Relaxed structures: Fm-3m SrF2(111) on Pm-3m KZnF3(100)

6 cells of SrF2(111) on 5 of KZnF3(100), with [10-1] along [010]; the film is strained by −1.2% and −4.9% in the plane and +3.0% along its normal. The learned potential PET-MAD placed the film on the substrate, for up to three pairs of terminations. DFT then relaxed up to 6 Å on each side of the interface, with the rest of the substrate held and the rest of the film rigid, and the same atoms of each slab alone.

The interface (147 F, 25 K, 36 Sr and 25 Zn atoms), relaxed in r2SCAN+rVV10:
233
Lattice="4.0344 0 0 0 20.172 0 0 0 53.76" pbc="T T F"
F 2.012 2.016 7.362
F 2.012 6.05 7.362
F 2.012 10.085 7.362
F 2.012 14.119 7.362
F 2.012 18.154 7.362
K 4.032 4.032 7.531
K 4.032 8.067 7.531
K 4.032 12.101 7.531
K 4.032 16.136 7.531
K 4.032 20.17 7.531
F 2.014 0 9.399
Zn 2.014 2.017 9.355
F 4.032 2.014 9.399
F 2.014 4.034 9.399
F 4.032 6.049 9.399
Zn 2.014 6.051 9.355
F 2.014 8.069 9.399
Zn 2.014 10.085 9.355
F 4.032 10.083 9.399
F 2.014 12.103 9.399
Zn 2.014 14.12 9.355
F 4.032 14.118 9.399
F 2.014 16.137 9.399
Zn 2.014 18.154 9.355
F 4.032 18.152 9.399
F 2.016 2.016 11.385
K 4.033 4.03 11.421
F 2.016 6.05 11.385
K 4.033 8.065 11.421
F 2.016 10.085 11.385
K 4.033 12.099 11.421
F 2.016 14.119 11.385
K 4.033 16.134 11.421
F 2.016 18.153 11.385
K 4.033 20.168 11.421
F 2.017 0 13.401
F 0 2.017 13.401
Zn 2.017 2.017 13.401
F 2.017 4.034 13.401
F 0 6.052 13.401
Zn 2.017 6.052 13.401
F 2.017 8.069 13.401
F 0 10.086 13.401
Zn 2.017 10.086 13.401
F 2.017 12.103 13.401
F 0 14.12 13.401
Zn 2.017 14.12 13.401
F 2.017 16.138 13.401
F 0 18.155 13.401
Zn 2.017 18.155 13.401
K 0 0 15.418
F 2.017 2.017 15.418
K 0 4.034 15.418
F 2.017 6.052 15.418
K 0 8.069 15.418
F 2.017 10.086 15.418
K 0 12.103 15.418
F 2.017 14.12 15.418
K 0 16.138 15.418
F 2.017 18.155 15.418
F 2.017 0 17.435
F 0 2.017 17.435
Zn 2.017 2.017 17.435
F 2.017 4.034 17.435
F 0 6.052 17.435
Zn 2.017 6.052 17.435
F 2.017 8.069 17.435
F 0 10.086 17.435
Zn 2.017 10.086 17.435
F 2.017 12.103 17.435
F 0 14.12 17.435
Zn 2.017 14.12 17.435
F 2.017 16.138 17.435
F 0 18.155 17.435
Zn 2.017 18.155 17.435
K 0 0 19.452
F 2.017 2.017 19.452
K 0 4.034 19.452
F 2.017 6.052 19.452
K 0 8.069 19.452
F 2.017 10.086 19.452
K 0 12.103 19.452
F 2.017 14.12 19.452
K 0 16.138 19.452
F 2.017 18.155 19.452
F 3.983 2.02 21.439
Zn 1.983 14.12 21.445
F 3.997 14.117 21.429
F 2.006 16.146 21.415
Zn 2.022 18.149 21.449
F 2.001 20.154 21.426
Zn 1.969 2.007 21.453
F 2.005 4.038 21.514
F 0.043 6.036 21.5
Zn 2.058 6.065 21.507
F 2.046 8.065 21.483
F 0.038 10.086 21.479
Zn 2.054 10.075 21.489
F 2.014 12.099 21.49
F 0.009 18.156 21.465
F 1.83 1.839 23.439
F 1.863 14.253 23.425
K 3.997 16.145 23.429
K 3.966 3.986 23.462
F 2.15 10.094 23.522
K 4.005 12.127 23.474
F 2.111 18.111 23.465
K 3.971 20.127 23.463
F 2.195 6.126 23.563
K 0.177 8.076 23.68
F 1.862 3.922 25.215
F 3.779 14.121 25.288
Zn 1.669 1.937 25.428
Zn 1.75 14.215 25.425
F 0.215 18.149 25.443
F 3.697 2.042 25.479
F 0.2 10.115 25.486
Zn 2.208 10.178 25.518
F 1.769 12.249 25.473
Zn 2.239 18.138 25.461
Zn 2.29 5.93 25.554
F 1.982 20.112 25.569
F 0.275 6.026 25.734
F 2.353 8.084 25.695
F 2.162 16.163 25.678
F 2.669 4.875 27.444
F 2.691 11.009 27.416
F 1.03 14.57 27.439
F 1.084 1.52 27.471
F 2.721 18.149 27.499
F 0.73 7.983 27.824
Sr 0.754 12.296 28.193
Sr 2.95 15.801 28.238
Sr 0.776 19.314 28.236
Sr 3.02 2.541 28.364
Sr 0.673 5.78 28.464
Sr 2.765 8.948 28.527
F 2.848 13.456 29.092
F 0.864 16.962 29.123
F 2.856 0.235 29.167
F 0.945 3.532 29.299
F 0.747 10.204 29.337
F 2.719 6.725 29.414
F 0.82 12.511 30.811
F 2.857 15.841 30.774
F 0.819 19.232 30.785
F 2.888 2.422 30.858
F 0.764 5.755 30.96
F 2.815 9.114 30.96
Sr 2.837 0.148 31.739
Sr 2.835 13.575 31.706
Sr 0.83 16.948 31.713
Sr 0.844 3.511 31.801
Sr 2.81 6.863 31.838
Sr 0.806 10.245 31.788
F 0.817 1.241 32.652
F 2.834 4.603 32.652
F 0.817 7.965 32.652
F 2.834 11.327 32.652
F 0.817 14.689 32.652
F 2.834 18.051 32.652
F 2.835 0.17 34.298
F 0.817 3.532 34.298
F 2.835 6.894 34.298
F 0.817 10.256 34.298
F 2.835 13.618 34.298
F 0.817 16.98 34.298
Sr 0.817 1.266 35.192
Sr 2.834 4.628 35.192
Sr 0.817 7.99 35.192
Sr 2.834 11.352 35.192
Sr 0.817 14.714 35.192
Sr 2.834 18.076 35.192
F 2.834 2.362 36.085
F 0.817 5.724 36.085
F 2.834 9.086 36.085
F 0.817 12.448 36.085
F 2.834 15.81 36.085
F 0.817 19.172 36.085
F 0.817 1.291 37.731
F 2.835 4.653 37.731
F 0.817 8.015 37.731
F 2.835 11.377 37.731
F 0.817 14.739 37.731
F 2.835 18.101 37.731
Sr 2.834 2.387 38.625
Sr 0.817 5.749 38.625
Sr 2.834 9.111 38.625
Sr 0.817 12.473 38.625
Sr 2.834 15.835 38.625
Sr 0.817 19.197 38.625
F 2.834 0.12 39.517
F 0.817 3.482 39.517
F 2.834 6.844 39.517
F 0.817 10.206 39.517
F 2.834 13.568 39.517
F 0.817 16.93 39.517
F 2.835 2.412 41.164
F 0.817 5.774 41.164
F 2.835 9.136 41.164
F 0.817 12.498 41.164
F 2.835 15.86 41.164
F 0.817 19.222 41.164
Sr 2.833 0.146 42.061
Sr 0.816 3.508 42.061
Sr 2.833 6.87 42.061
Sr 0.816 10.232 42.061
Sr 2.833 13.594 42.061
Sr 0.816 16.956 42.061
F 0.818 1.242 42.957
F 2.835 4.604 42.957
F 0.818 7.966 42.957
F 2.835 11.328 42.957
F 0.818 14.69 42.957
F 2.835 18.052 42.957
F 2.837 0.172 44.572
F 0.82 3.534 44.572
F 2.837 6.896 44.572
F 0.82 10.258 44.572
F 2.837 13.62 44.572
F 0.82 16.982 44.572
Sr 0.819 1.269 45.476
Sr 2.836 4.631 45.476
Sr 0.819 7.993 45.476
Sr 2.836 11.355 45.476
Sr 0.819 14.717 45.476
Sr 2.836 18.079 45.476
F 2.838 2.373 46.368
F 0.821 5.735 46.368
F 2.838 9.097 46.368
F 0.821 12.459 46.368
F 2.838 15.821 46.368
F 0.821 19.183 46.368

The strained slab of Fm-3m SrF2(111) alone (72 F and 36 Sr atoms), relaxed in r2SCAN+rVV10:
108
Lattice="4.0344 0 0 0 20.172 0 0 0 32" pbc="T T F"
F 0.815 1.268 6.542
F 2.831 4.631 6.541
F 0.814 7.992 6.543
F 2.832 11.353 6.542
F 0.813 14.717 6.542
F 2.832 18.078 6.543
Sr 2.83 2.372 7.431
Sr 0.812 5.733 7.433
Sr 2.829 9.094 7.435
Sr 0.813 12.457 7.432
Sr 2.829 15.819 7.432
Sr 0.812 19.181 7.435
F 2.832 0.109 8.338
F 0.813 3.469 8.335
F 2.832 6.83 8.337
F 0.814 10.192 8.336
F 2.831 13.555 8.336
F 0.813 16.916 8.336
F 2.83 2.402 9.949
F 0.814 5.763 9.95
F 2.83 15.848 9.949
F 0.814 19.211 9.949
F 2.83 9.124 9.951
F 0.814 12.486 9.95
Sr 2.83 0.134 10.847
Sr 0.811 3.496 10.846
Sr 2.83 6.857 10.847
Sr 0.811 10.22 10.848
Sr 2.83 13.581 10.847
Sr 0.811 16.944 10.847
F 0.812 1.231 11.743
F 2.829 4.593 11.743
F 0.812 7.955 11.743
F 2.829 11.317 11.743
F 0.812 14.679 11.743
F 2.829 18.041 11.743
F 2.829 0.16 13.389
F 0.812 3.522 13.389
F 2.829 6.884 13.389
F 0.812 10.246 13.389
F 2.829 13.608 13.389
F 0.812 16.97 13.389
Sr 0.812 1.256 14.283
Sr 2.829 4.618 14.283
Sr 0.812 7.98 14.283
Sr 2.829 11.342 14.283
Sr 0.812 14.704 14.283
Sr 2.829 18.066 14.283
F 2.829 2.351 15.175
F 0.812 5.713 15.175
F 2.829 9.075 15.175
F 0.812 12.438 15.175
F 2.829 15.8 15.175
F 0.812 19.162 15.175
F 0.812 1.281 16.822
F 2.829 4.643 16.822
F 0.812 8.005 16.822
F 2.829 11.367 16.822
F 0.812 14.729 16.822
F 2.829 18.091 16.822
Sr 2.829 2.377 17.716
Sr 0.812 5.739 17.716
Sr 2.829 9.101 17.716
Sr 0.812 12.463 17.716
Sr 2.829 15.825 17.716
Sr 0.812 19.187 17.716
F 2.829 0.11 18.608
F 0.812 3.472 18.608
F 2.829 6.834 18.608
F 0.812 10.196 18.608
F 2.829 13.558 18.608
F 0.812 16.92 18.608
F 2.829 2.401 20.255
F 0.812 5.763 20.255
F 2.829 9.125 20.255
F 0.812 12.487 20.255
F 2.829 15.849 20.255
F 0.812 19.211 20.255
Sr 2.828 0.136 21.152
Sr 0.811 3.498 21.152
Sr 2.828 6.86 21.152
Sr 0.811 10.222 21.152
Sr 2.828 13.584 21.152
Sr 0.811 16.946 21.152
F 0.813 1.232 22.048
F 2.83 4.594 22.048
F 0.813 7.956 22.048
F 2.83 11.318 22.048
F 0.813 14.68 22.048
F 2.83 18.042 22.048
F 2.832 0.161 23.663
F 0.815 3.523 23.663
F 2.832 6.885 23.663
F 0.815 10.247 23.663
F 2.832 13.609 23.663
F 0.815 16.971 23.663
Sr 0.814 1.259 24.567
Sr 2.831 4.621 24.567
Sr 0.814 7.983 24.567
Sr 2.831 11.345 24.567
Sr 0.814 14.707 24.567
Sr 2.831 18.069 24.567
F 2.833 2.363 25.459
F 0.816 5.725 25.459
F 2.833 9.087 25.459
F 0.816 12.449 25.459
F 2.833 15.811 25.459
F 0.816 19.173 25.459

The interface (147 F, 25 K, 36 Sr and 25 Zn atoms), relaxed in r2SCAN+rVV10:
233
Lattice="4.0344 0 0 0 20.172 0 0 0 53.76" pbc="T T F"
F 2.008 -0.002 7.211
F 4.028 2.02 7.213
F 2.008 4.033 7.211
F 4.028 6.055 7.213
F 2.008 8.067 7.211
F 4.028 10.089 7.213
F 2.008 12.102 7.211
F 4.028 14.123 7.213
F 2.008 16.136 7.211
F 4.028 18.158 7.213
Zn 2.01 2.018 7.279
Zn 2.01 6.052 7.279
Zn 2.01 10.087 7.279
Zn 2.01 14.121 7.279
Zn 2.01 18.155 7.279
K 4.029 -0.001 9.198
K 4.029 4.034 9.198
K 4.029 8.068 9.198
K 4.029 12.103 9.198
K 4.029 16.137 9.198
F 2.013 2.017 9.266
F 2.013 6.051 9.266
F 2.013 10.085 9.266
F 2.013 14.12 9.266
F 2.013 18.154 9.266
F 2.013 0.002 11.277
Zn 2.013 2.019 11.28
F 4.03 2.017 11.275
F 2.013 4.036 11.277
Zn 2.013 6.053 11.28
F 4.03 6.051 11.275
F 2.013 8.071 11.277
Zn 2.013 10.088 11.28
F 4.03 10.085 11.275
F 2.013 12.105 11.277
Zn 2.013 14.122 11.28
F 4.03 14.12 11.275
F 2.013 16.139 11.277
Zn 2.013 18.156 11.28
F 4.03 18.154 11.275
K 0 0 13.291
F 2.017 2.017 13.291
K 0 4.034 13.291
F 2.017 6.052 13.291
K 0 8.069 13.291
F 2.017 10.086 13.291
K 0 12.103 13.291
F 2.017 14.12 13.291
K 0 16.138 13.291
F 2.017 18.155 13.291
F 2.017 0 15.308
F 0 2.017 15.308
Zn 2.017 2.017 15.308
F 2.017 4.034 15.308
F 0 6.052 15.308
Zn 2.017 6.052 15.308
F 2.017 8.069 15.308
F 0 10.086 15.308
Zn 2.017 10.086 15.308
F 2.017 12.103 15.308
F 0 14.12 15.308
Zn 2.017 14.12 15.308
F 2.017 16.138 15.308
F 0 18.155 15.308
Zn 2.017 18.155 15.308
K 0 0 17.325
F 2.017 2.017 17.325
K 0 4.034 17.325
F 2.017 6.052 17.325
K 0 8.069 17.325
F 2.017 10.086 17.325
K 0 12.103 17.325
F 2.017 14.12 17.325
K 0 16.138 17.325
F 2.017 18.155 17.325
F 2.017 0 19.342
F 0 2.017 19.342
Zn 2.017 2.017 19.342
F 2.017 4.034 19.342
F 0 6.052 19.342
Zn 2.017 6.052 19.342
F 2.017 8.069 19.342
F 0 10.086 19.342
Zn 2.017 10.086 19.342
F 2.017 12.103 19.342
F 0 14.12 19.342
Zn 2.017 14.12 19.342
F 2.017 16.138 19.342
F 0 18.155 19.342
Zn 2.017 18.155 19.342
K 0.008 4.025 21.32
K 4.028 8.071 21.332
K 4.033 12.114 21.336
K 0.006 16.132 21.319
F 1.999 18.143 21.349
K 4.032 20.169 21.306
F 2.027 2.018 21.353
F 2.028 6.043 21.356
F 1.984 10.101 21.358
F 2.046 14.125 21.368
F 0.016 2.009 23.335
F 2.017 4.002 23.338
F 0.02 6.036 23.312
F 2.015 8.063 23.349
F 3.974 10.095 23.304
F 2.029 16.15 23.333
F 4 18.146 23.316
F 2.014 20.161 23.278
Zn 2.031 1.994 23.394
Zn 2.035 6.037 23.379
Zn 1.963 10.096 23.384
F 2.009 12.139 23.377
F 0.054 14.133 23.362
Zn 2.068 14.143 23.423
Zn 1.987 18.156 23.382
K 0.018 20.151 25.113
K 3.982 4.007 25.155
K 0.05 8.036 25.195
K 3.983 12.11 25.213
K 0.028 16.174 25.171
F 1.799 10.123 25.347
F 2.09 1.894 25.407
F 2.096 5.984 25.354
F 2.244 14.256 25.445
F 1.862 18.206 25.389
F 0.809 0.103 27.595
F 2.982 3.588 27.634
F 0.758 13.333 27.59
F 3.016 16.801 27.58
F 0.799 6.906 27.7
F 3.022 10.118 27.772
Sr 2.835 1.253 28.4
Sr 2.815 14.533 28.372
Sr 0.975 17.98 28.405
Sr 0.943 4.626 28.567
Sr 2.851 7.908 28.643
Sr 0.963 11.19 28.61
F 0.862 15.675 29.302
F 2.939 19.116 29.315
F 0.858 2.329 29.357
F 2.931 12.343 29.446
F 2.934 5.659 29.485
F 0.868 8.966 29.528
F 2.888 1.216 30.971
F 0.903 4.572 31.046
F 2.889 14.658 30.977
F 0.907 18.013 30.955
F 2.894 7.926 31.101
F 0.902 11.29 31.073
Sr 0.879 2.294 31.903
Sr 2.913 12.41 31.934
Sr 0.879 15.749 31.869
Sr 2.915 19.111 31.876
Sr 2.912 5.662 31.967
Sr 0.882 9.034 31.981
F 0.888 0.041 32.814
F 2.905 3.403 32.814
F 0.888 6.765 32.814
F 2.905 10.127 32.814
F 0.888 13.489 32.814
F 2.905 16.851 32.814
F 0.888 2.332 34.461
F 2.906 5.694 34.461
F 0.888 9.056 34.461
F 2.906 12.418 34.461
F 0.888 15.78 34.461
F 2.906 19.142 34.461
Sr 0.888 0.066 35.354
Sr 2.905 3.428 35.354
Sr 0.888 6.79 35.354
Sr 2.905 10.152 35.354
Sr 0.888 13.514 35.354
Sr 2.905 16.876 35.354
F 2.905 1.161 36.247
F 0.888 4.523 36.247
F 2.905 7.885 36.247
F 0.888 11.247 36.247
F 2.905 14.609 36.247
F 0.888 17.971 36.247
F 0.888 0.091 37.893
F 2.906 3.453 37.893
F 0.888 6.815 37.893
F 2.906 10.177 37.893
F 0.888 13.539 37.893
F 2.906 16.901 37.893
Sr 2.905 1.187 38.787
Sr 0.888 4.549 38.787
Sr 2.905 7.911 38.787
Sr 0.888 11.273 38.787
Sr 2.905 14.635 38.787
Sr 0.888 17.997 38.787
F 0.888 2.282 39.679
F 2.905 5.644 39.679
F 0.888 9.006 39.679
F 2.905 12.368 39.679
F 0.888 15.73 39.679
F 2.905 19.092 39.679
F 2.906 1.211 41.326
F 0.888 4.573 41.326
F 2.906 7.935 41.326
F 0.888 11.297 41.326
F 2.906 14.659 41.326
F 0.888 18.021 41.326
Sr 0.887 2.308 42.223
Sr 2.904 5.67 42.223
Sr 0.887 9.032 42.223
Sr 2.904 12.394 42.223
Sr 0.887 15.756 42.223
Sr 2.904 19.118 42.223
F 0.889 0.042 43.12
F 2.906 3.403 43.12
F 0.889 6.765 43.12
F 2.906 10.127 43.12
F 0.889 13.489 43.12
F 2.906 16.852 43.12
F 0.891 2.333 44.735
F 2.908 5.695 44.735
F 0.891 9.057 44.735
F 2.908 12.419 44.735
F 0.891 15.781 44.735
F 2.908 19.143 44.735
Sr 0.89 0.069 45.638
Sr 2.907 3.43 45.638
Sr 0.89 6.793 45.638
Sr 2.907 10.155 45.638
Sr 0.89 13.517 45.638
Sr 2.907 16.878 45.638
F 2.909 1.173 46.53
F 0.892 4.535 46.53
F 2.909 7.896 46.53
F 0.892 11.258 46.53
F 2.909 14.62 46.53
F 0.892 17.983 46.53
